Relaxed crystal structures

Ga2B (I4/mmm), relaxed in r2SCAN:
{"group": "I4/mmm", "cell": {"a": 3.792, "c": 12.836}, "sites": [["Ga", "8g", 0, 0.5, 0.1497], ["B", "4e", 0, 0, 0.0641]]}

Ga2B (P-3m1), relaxed in r2SCAN:
{"group": "P-3m1", "cell": {"a": 3.053, "c": 10.322}, "sites": [["B", "2d", "1/3", "2/3", -0.0035], ["Ga", "2c", 0, 0, 0.1705], ["Ga", "2d", "1/3", "2/3", 0.3913]]}

Ga2B (Im-3), relaxed in r2SCAN:
{"group": "Im-3", "cell": {"a": 10.507}, "sites": [["B", "24g", 0, 0.0838, 0.1358], ["Ga", "24g", 0, 0.1398, 0.33], ["Ga", "24g", 0, 0.3693, 0.2218]]}

Ga2B (P-1), relaxed in r2SCAN:
{"group": "P-1", "cell": {"a": 5.308, "b": 5.078, "c": 52.734, "alpha": 91.61, "beta": 95.1, "gamma": 54.77}, "sites": [["B", "2i", 0.0785, 0.0565, 0.0117], ["B", "2i", 0.2682, 0.2629, 0.0102], ["B", "2i", 0.8942, 0.4644, 0.0208], ["B", "2i", 0.4849, 0.8601, 0.0208], ["B", "2i", 0.8629, 0.1736, 0.0383], ["B", "2i", 0.2294, 0.8078, 0.0389], ["B", "2i", 0.1879, 0.5035, 0.0382], ["B", "2i", 0.5486, 0.1425, 0.0378], ["B", "2i", 0.9135, 0.4728, 0.0547], ["B", "2i", 0.5408, 0.833, 0.0547], ["B", "2i", 0.1383, 0.0581, 0.0652], ["B", "2i", 0.3295, 0.2399, 0.0642], ["Ga", "2i", 1.0139, 0.0782, 0.1021], ["Ga", "2i", 0.4954, 0.1526, 0.1034], ["Ga", "2i", 1.0521, 0.6176, 0.1277], ["Ga", "2i", 0.5713, 0.6136, 0.1266], ["Ga", "2i", 0.9706, 0.6032, 0.174], ["Ga", "2i", 0.4739, 0.5997, 0.1732], ["Ga", "2i", 1.0317, 0.0976, 0.1961], ["Ga", "2i", 0.5303, 0.0999, 0.1963], ["Ga", "2i", 0.0009, 0.0848, 0.2436], ["Ga", "2i", 0.5001, 0.086, 0.2437], ["Ga", "2i", 0.0411, 0.58, 0.2658], ["Ga", "2i", 0.5413, 0.58, 0.2659], ["Ga", "2i", 0.0578, 0.5645, 0.3137], ["Ga", "2i", 0.5578, 0.5643, 0.3137], ["Ga", "2i", 0.089, 0.0575, 0.3359], ["Ga", "2i", 0.589, 0.0574, 0.3358], ["Ga", "2i", 0.1281, 0.0409, 0.3838], ["Ga", "2i", 0.6282, 0.0407, 0.3837], ["Ga", "2i", 0.1549, 0.5332, 0.4059], ["Ga", "2i", 0.6548, 0.5333, 0.4059], ["Ga", "2i", 0.201, 0.5162, 0.4538], ["Ga", "2i", 0.701, 0.5162, 0.4538], ["Ga", "2i", 0.2268, 0.0084, 0.476], ["Ga", "2i", 0.7268, 1.0084, 0.4761]]}

Ga (Immm), relaxed in r2SCAN:
{"group": "Immm", "cell": {"a": 2.742, "b": 4.007, "c": 7.386}, "sites": [["Ga", "4i", 0, 0, 0.1694]]}

Ga2B (C2/m), relaxed in r2SCAN:
{"group": "C2/m", "cell": {"a": 8.063, "b": 5.347, "c": 53.027, "beta": 88.35}, "sites": [["B", "4i", 0.0471, 0, 0.0138], ["B", "8j", 0.2294, 0.1674, 0.0132], ["B", "4i", 0.9536, 0, 0.0456], ["B", "8j", 0.2735, 0.2683, 0.0447], ["B", "4i", 0.3815, 0, 0.032], ["B", "8j", 0.0623, 0.2669, 0.0338], ["B", "4i", 0.2949, 0, 0.0636], ["B", "8j", 0.1072, 0.1671, 0.0655], ["Ga", "4i", 0.4969, 0, 0.0876], ["Ga", "4i", 1.0687, 0, 0.1069], ["Ga", "8j", 0.8212, 0.2557, 0.1272], ["Ga", "8j", 0.812, 0.2506, 0.1747], ["Ga", "4i", 0.5579, 0, 0.1972], ["Ga", "4i", 1.0582, 0, 0.1968], ["Ga", "4i", 0.5481, 0, 0.2443], ["Ga", "4i", 1.0473, 0, 0.2442], ["Ga", "8j", 0.7934, 0.2502, 0.2668], ["Ga", "8j", 0.7843, 0.2499, 0.314], ["Ga", "4i", 0.5302, 0, 0.3366], ["Ga", "4i", 1.03, 0, 0.3366], ["Ga", "4i", 0.5214, 0, 0.3838], ["Ga", "4i", 1.0215, 0, 0.3838], ["Ga", "8j", 0.7672, 0.25, 0.4065], ["Ga", "8j", 0.7587, 0.25, 0.4537], ["Ga", "4i", 0.5044, 0, 0.4764], ["Ga", "4i", 1.0044, 0, 0.4764]]}

Ga2B (C2/m), relaxed in r2SCAN:
{"group": "C2/m", "cell": {"a": 103.702, "b": 4.627, "c": 4.771, "beta": 89.77}, "sites": [["B", "4i", 0.2678, 0, 0.0729], ["B", "4i", 0.2671, 0, 0.4057], ["B", "4i", 0.2821, 0, 0.8937], ["B", "4i", 0.2524, 0, 0.5955], ["B", "8j", 0.272, 0.3164, 0.8994], ["B", "8j", 0.2623, 0.3037, 0.5899], ["B", "8j", 0.2788, 0.1852, 0.5854], ["B", "8j", 0.2558, 0.1809, 0.9059], ["Ga", "4i", 0.2985, 0, 0.1373], ["Ga", "4i", 0.2936, 0.5, 0.4353], ["Ga", "4i", 0.3119, 0, 0.6249], ["Ga", "4i", 0.31, 0.5, 0.9382], ["Ga", "4i", 0.3331, 0.5, 0.1044], ["Ga", "4i", 0.3342, 0, 0.4089], ["Ga", "4i", 0.3468, 0, 0.9149], ["Ga", "4i", 0.3464, 0.5, 0.6052], ["Ga", "4i", 0.3694, 0, 0.1061], ["Ga", "4i", 0.3692, 0.5, 0.4175], ["Ga", "4i", 0.3822, 0, 0.6038], ["Ga", "4i", 0.3821, 0.5, 0.9161], ["Ga", "4i", 0.4048, 0.5, 0.1014], ["Ga", "4i", 0.4049, 0, 0.4151], ["Ga", "4i", 0.4176, 0, 0.9145], ["Ga", "4i", 0.4176, 0.5, 0.6001], ["Ga", "4i", 0.4404, 0, 0.0988], ["Ga", "4i", 0.4404, 0.5, 0.4116], ["Ga", "4i", 0.4531, 0, 0.5975], ["Ga", "4i", 0.4531, 0.5, 0.9105], ["Ga", "4i", 0.4759, 0.5, 0.0954], ["Ga", "4i", 0.4759, 0, 0.4088], ["Ga", "4i", 0.4886, 0, 0.9077], ["Ga", "4i", 0.4886, 0.5, 0.5943]]}

Ga2B (C2/c), relaxed in r2SCAN:
{"group": "C2/c", "cell": {"a": 4.571, "b": 107.762, "c": 4.632, "beta": 90.4}, "sites": [["B", "8f", 0.1981, 0.0205, 0.565], ["B", "8f", 0.8062, 0.0207, 0.5695], ["B", "8f", 0.3141, 0.0123, 0.2487], ["B", "8f", 0.3137, 0.0296, 0.2469], ["B", "8f", 0.0019, 0.0073, 0.4321], ["B", "8f", 0.0075, 0.0337, 0.4351], ["Ga", "8f", 0.1654, 0.0521, 0.524], ["Ga", "8f", 0.6654, 0.0649, 0.4857], ["Ga", "8f", 0.8358, 0.087, 0.5004], ["Ga", "8f", 0.3392, 0.0999, 0.4998], ["Ga", "8f", 0.1601, 0.1218, 0.4996], ["Ga", "8f", 0.6596, 0.1346, 0.501], ["Ga", "8f", 0.8401, 0.1565, 0.4995], ["Ga", "8f", 0.34, 0.1694, 0.4999], ["Ga", "8f", 0.1605, 0.1913, 0.5002], ["Ga", "8f", 0.6606, 0.2042, 0.5002], ["Ga", "8f", 0.8391, 0.2262, 0.4999], ["Ga", "8f", 0.3392, 0.239, 0.4997]]}

Ga2B (P-1), relaxed in r2SCAN:
{"group": "P-1", "cell": {"a": 5.29, "b": 5.069, "c": 50.387, "alpha": 89.32, "beta": 88.82, "gamma": 55.94}, "sites": [["B", "2i", 0.0623, 0.0594, 0.0122], ["B", "2i", 0.258, 0.2643, 0.0108], ["B", "2i", 0.8732, 0.4663, 0.0219], ["B", "2i", 0.4582, 0.8694, 0.0218], ["B", "2i", 0.8199, 0.1826, 0.0405], ["B", "2i", 0.1818, 0.8209, 0.0404], ["B", "2i", 0.145, 0.5132, 0.0396], ["B", "2i", 0.5027, 0.1565, 0.0397], ["B", "2i", 0.8578, 0.4778, 0.0568], ["B", "2i", 0.4627, 0.8615, 0.0568], ["B", "2i", 0.064, 0.0714, 0.0684], ["B", "2i", 0.2508, 0.2682, 0.0679], ["Ga", "2i", 0.9527, 0.9955, 0.107], ["Ga", "2i", 0.3453, 0.3671, 0.1059], ["Ga", "2i", 0.6608, 0.6555, 0.1018], ["Ga", "2i", 0.0259, 0.304, 0.1465], ["Ga", "2i", 0.6537, -0.0519, 0.1495], ["Ga", "2i", 0.2934, 0.6722, 0.1516], ["Ga", "2i", 0.0381, 0.2542, 0.1974], ["Ga", "2i", 0.5364, 0.2667, 0.1947], ["Ga", "2i", 0.0355, 0.7573, 0.2196], ["Ga", "2i", 0.5358, 0.759, 0.2196], ["Ga", "2i", 0.036, 0.7513, 0.2698], ["Ga", "2i", 0.5347, 0.7522, 0.2699], ["Ga", "2i", 0.0293, 0.2518, 0.2925], ["Ga", "2i", 0.5296, 0.2512, 0.2927], ["Ga", "2i", 0.0259, 0.2521, 0.3426], ["Ga", "2i", 0.5262, 0.2514, 0.3427], ["Ga", "2i", 0.02, 0.7512, 0.3655], ["Ga", "2i", 0.5199, 0.7516, 0.3655], ["Ga", "2i", 0.0151, 0.751, 0.4156], ["Ga", "2i", 0.5152, 0.751, 0.4156], ["Ga", "2i", 0.0096, 0.2508, 0.4385], ["Ga", "2i", 0.5097, 0.2506, 0.4385], ["Ga", "2i", 0.0027, 0.25, 0.4886], ["Ga", "2i", 0.5026, 0.2502, 0.4886]]}

Ga2B (P1), relaxed in r2SCAN:
{"group": "P1", "cell": {"a": 5.292, "b": 5.087, "c": 51.597, "alpha": 90.51, "beta": 90.29, "gamma": 55.11}, "sites": [["B", "1a", 0.062, 0.059, 0.0119], ["B", "1a", 0.2559, 0.2634, 0.0132], ["B", "1a", 0.8569, 0.456, 0.0228], ["B", "1a", 0.447, 0.8553, 0.0227], ["B", "1a", 0.8115, 0.1686, 0.0401], ["B", "1a", 0.172, 0.8097, 0.04], ["B", "1a", 0.1314, 0.5048, 0.0408], ["B", "1a", 0.4959, 0.1403, 0.0408], ["B", "1a", 0.8476, 0.4643, 0.0572], ["B", "1a", 0.4552, 0.8467, 0.057], ["B", "1a", 0.061, 0.0578, 0.0675], ["B", "1a", 0.2441, 0.2557, 0.0679], ["B", "1a", 1.1949, 0.7879, 0.9799], ["B", "1a", 0.5791, 0.5842, 0.9907], ["B", "1a", 0.1461, 0.5023, 0.9618], ["B", "1a", 0.385, 0.3801, 0.9894], ["B", "1a", 0.1861, 0.797, 0.9457], ["B", "1a", 0.7839, 0.1866, 0.98], ["B", "1a", 0.8308, 0.4728, 0.9626], ["B", "1a", 0.471, 0.8325, 0.9626], ["B", "1a", 0.395, 0.3903, 0.9345], ["B", "1a", 0.5098, 0.1381, 0.9618], ["B", "1a", 0.7951, 1.1759, 0.9458], ["B", "1a", 0.5858, 0.5804, 0.9351], ["Ga", "1a", 0.9644, 0.9557, 0.104], ["Ga", "1a", 0.3533, 0.309, 0.1056], ["Ga", "1a", 0.6861, 0.6558, 0.1029], ["Ga", "1a", 0.3544, 0.6284, 0.1427], ["Ga", "1a", 1.0496, 0.2604, 0.1426], ["Ga", "1a", 0.4793, 0.4367, 0.1889], ["Ga", "1a", 0.9858, 0.4275, 0.189], ["Ga", "1a", 0.4764, -0.0685, 0.2117], ["Ga", "1a", 0.9745, -0.0652, 0.2115], ["Ga", "1a", 0.4903, -0.0693, 0.2604], ["Ga", "1a", 0.9895, -0.0663, 0.2604], ["Ga", "1a", 0.4864, 0.4338, 0.2829], ["Ga", "1a", 0.9864, 0.4339, 0.2828], ["Ga", "1a", 0.4949, 0.4355, 0.3317], ["Ga", "1a", 0.9943, 0.4365, 0.3317], ["Ga", "1a", 0.4928, -0.0618, 0.3542], ["Ga", "1a", 0.9933, -0.0625, 0.3542], ["Ga", "1a", 0.4959, -0.0588, 0.403], ["Ga", "1a", 0.9958, -0.0588, 0.4031], ["Ga", "1a", 0.4955, 0.443, 0.4256], ["Ga", "1a", 0.9954, 0.4432, 0.4256], ["Ga", "1a", 0.496, 0.447, 0.4744], ["Ga", "1a", 0.996, 0.447, 0.4744], ["Ga", "1a", 0.4962, -0.051, 0.4969], ["Ga", "1a", 0.9961, -0.0509, 0.497], ["Ga", "1a", 0.4951, -0.0463, 0.5458], ["Ga", "1a", 0.9951, -0.0463, 0.5458], ["Ga", "1a", 0.4954, 0.4558, 0.5684], ["Ga", "1a", 0.9954, 0.4558, 0.5684], ["Ga", "1a", 0.4947, 0.4602, 0.6172], ["Ga", "1a", 0.9947, 0.4602, 0.6172], ["Ga", "1a", 0.4948, 0.9622, 0.6397], ["Ga", "1a", 0.9949, 0.9622, 0.6398], ["Ga", "1a", 0.4952, 0.9666, 0.6885], ["Ga", "1a", 0.9952, 0.9666, 0.6886], ["Ga", "1a", 0.4949, 0.4687, 0.7112], ["Ga", "1a", 0.9949, 0.4686, 0.7107], ["Ga", "1a", 0.4965, 0.4729, 0.7601], ["Ga", "1a", 0.9965, 0.4729, 0.7596], ["Ga", "1a", 0.4958, 0.9745, 0.781], ["Ga", "1a", 0.9955, 0.9751, 0.7834], ["Ga", "1a", 0.4987, 0.9806, 0.8296], ["Ga", "1a", 0.9993, 0.9793, 0.8323], ["Ga", "1a", 0.497, 0.4814, 0.8569], ["Ga", "1a", 0.9963, 0.4823, 0.8524], ["Ga", "1a", -0.0067, -0.0151, 0.9011], ["Ga", "1a", 0.6792, 0.6785, 0.8976], ["Ga", "1a", 0.3064, 0.2893, 0.897]]}

Ga2B (P2), relaxed in r2SCAN:
{"group": "P2", "cell": {"a": 8.975, "b": 25.832, "c": 4.79, "beta": 90.03}, "sites": [["B", "2e", 0.1648, 0, 0.1802], ["B", "2e", 0.164, 0, 0.8186], ["B", "2e", 0.001, 0.0337, 0.3044], ["B", "2e", 0.0007, 0.9655, 0.3077], ["B", "2e", 0.0978, 0.0544, -0.0001], ["B", "2e", 0.098, 0.945, -0.0001], ["B", "2e", 0.6634, 0.0007, 0.6816], ["B", "2e", 0.6646, 0.0008, 0.3203], ["B", "2e", 0.4988, 0.0355, 0.8036], ["B", "2e", 0.4991, 0.9668, 0.8082], ["B", "2e", 0.5983, 0.056, 0.5027], ["B", "2e", 0.5975, 0.9459, 0.5001], ["Ga", "2e", 0.1561, 0.1343, 0.9759], ["Ga", "2e", 0.2932, 0.1275, 0.4787], ["Ga", "1c", 0.5, 0.1232, 0], ["Ga", "1b", 0, 0.1212, 0.5], ["Ga", "2e", 0.2064, 0.2155, 0.2593], ["Ga", "2e", 0.6495, 0.206, 0.2285], ["Ga", "2e", 0.0729, 0.2995, 0.2559], ["Ga", "2e", 0.5741, 0.3001, 0.2476], ["Ga", "2e", 0.3211, 0.3499, 0.2433], ["Ga", "2e", 0.8229, 0.3497, 0.255], ["Ga", "2e", 0.4234, 0.4401, 0.2491], ["Ga", "2e", 0.9225, 0.4399, 0.2501], ["Ga", "2e", 0.1723, 0.4914, 0.2497], ["Ga", "2e", 0.6726, 0.4917, 0.2506], ["Ga", "2e", 0.0776, 0.5824, 0.2471], ["Ga", "2e", 0.5774, 0.5826, 0.2527], ["Ga", "2e", 0.3286, 0.6347, 0.2469], ["Ga", "2e", 0.8288, 0.6348, 0.2535], ["Ga", "2e", 0.4267, 0.7259, 0.2435], ["Ga", "2e", 0.9263, 0.726, 0.2567], ["Ga", "2e", 0.1775, 0.7777, 0.2128], ["Ga", "2e", 0.6769, 0.7779, 0.2877], ["Ga", "2e", 0.1812, 0.8681, 0.9846], ["Ga", "2e", 0.3197, 0.8689, 0.485], ["Ga", "1c", 0.5, 0.8734, 0], ["Ga", "1b", 0, 0.8727, 0.5]]}

Ga2B (P-1), relaxed in r2SCAN:
{"group": "P-1", "cell": {"a": 5.299, "b": 5.076, "c": 51.858, "alpha": 89.56, "beta": 90.8, "gamma": 55.17}, "sites": [["B", "2i", 0.7444, 0.7338, 0.0105], ["B", "2i", 0.9386, 0.9378, 0.0119], ["B", "2i", 0.5423, 0.1274, 0.0214], ["B", "2i", 0.1319, 0.5263, 0.0213], ["B", "2i", 0.5015, 0.8338, 0.0386], ["B", "2i", 0.8619, 0.4751, 0.0385], ["B", "2i", 0.8211, 0.1701, 0.0393], ["B", "2i", 0.1857, 0.8058, 0.0393], ["B", "2i", 0.5421, 0.1245, 0.0556], ["B", "2i", 0.1493, 0.5062, 0.0554], ["B", "2i", 0.7582, 0.714, 0.0658], ["B", "2i", 0.941, 0.9123, 0.0663], ["Ga", "2i", 0.6714, 0.5987, 0.1021], ["Ga", "2i", 0.0612, 0.9519, 0.1038], ["Ga", "2i", 0.3917, 0.2995, 0.1013], ["Ga", "2i", 0.0665, 0.2616, 0.1409], ["Ga", "2i", 0.7649, 0.8938, 0.1406], ["Ga", "2i", 0.2048, 0.0539, 0.1869], ["Ga", "2i", 0.7104, 0.046, 0.1869], ["Ga", "2i", 0.2094, 0.5426, 0.2094], ["Ga", "2i", 0.7079, 0.5455, 0.2093], ["Ga", "2i", 0.2297, 0.5275, 0.2578], ["Ga", "2i", 0.7287, 0.5305, 0.2578], ["Ga", "2i", 0.2344, 0.0239, 0.2802], ["Ga", "2i", 0.7345, 0.0238, 0.2801], ["Ga", "2i", 0.2445, 0.0107, 0.3287], ["Ga", "2i", 0.7441, 0.0116, 0.3287], ["Ga", "2i", 0.2552, 0.5069, 0.351], ["Ga", "2i", 0.7556, 0.5064, 0.351], ["Ga", "2i", 0.2406, 0.4949, 0.3996], ["Ga", "2i", 0.7405, 0.4953, 0.3996], ["Ga", "2i", 0.2675, -0.0078, 0.4222], ["Ga", "2i", 0.7675, -0.0079, 0.4221], ["Ga", "2i", 0.0949, -0.0022, 0.4692], ["Ga", "2i", 0.5945, -0.0016, 0.4691], ["Ga", "2i", 0.2504, 0.4992, 0.5]]}

Ga2B (P2/m), relaxed in r2SCAN:
{"group": "P2/m", "cell": {"a": 6.581, "b": 8.918, "c": 10.128, "beta": 107.56}, "sites": [["Ga", "2i", 0, 0.169, 0], ["Ga", "2m", 0.2044, 0, 0.2268], ["Ga", "2m", 0.4583, 0, 0.8707], ["Ga", "2n", 0.0885, 0.5, 0.6906], ["Ga", "4o", 0.1358, 0.1626, 0.7372], ["Ga", "4o", 0.1998, 0.1402, 0.4844], ["Ga", "4o", 0.2829, 0.3551, 0.9325], ["Ga", "4o", 0.3898, 0.2614, 0.1817], ["B", "2n", 0.2401, 0.5, 0.3988], ["B", "2n", 0.3159, 0.5, 0.5863], ["B", "4o", 0.3639, 0.3401, 0.4954], ["B", "4o", 0.4402, 0.4009, 0.3516]]}
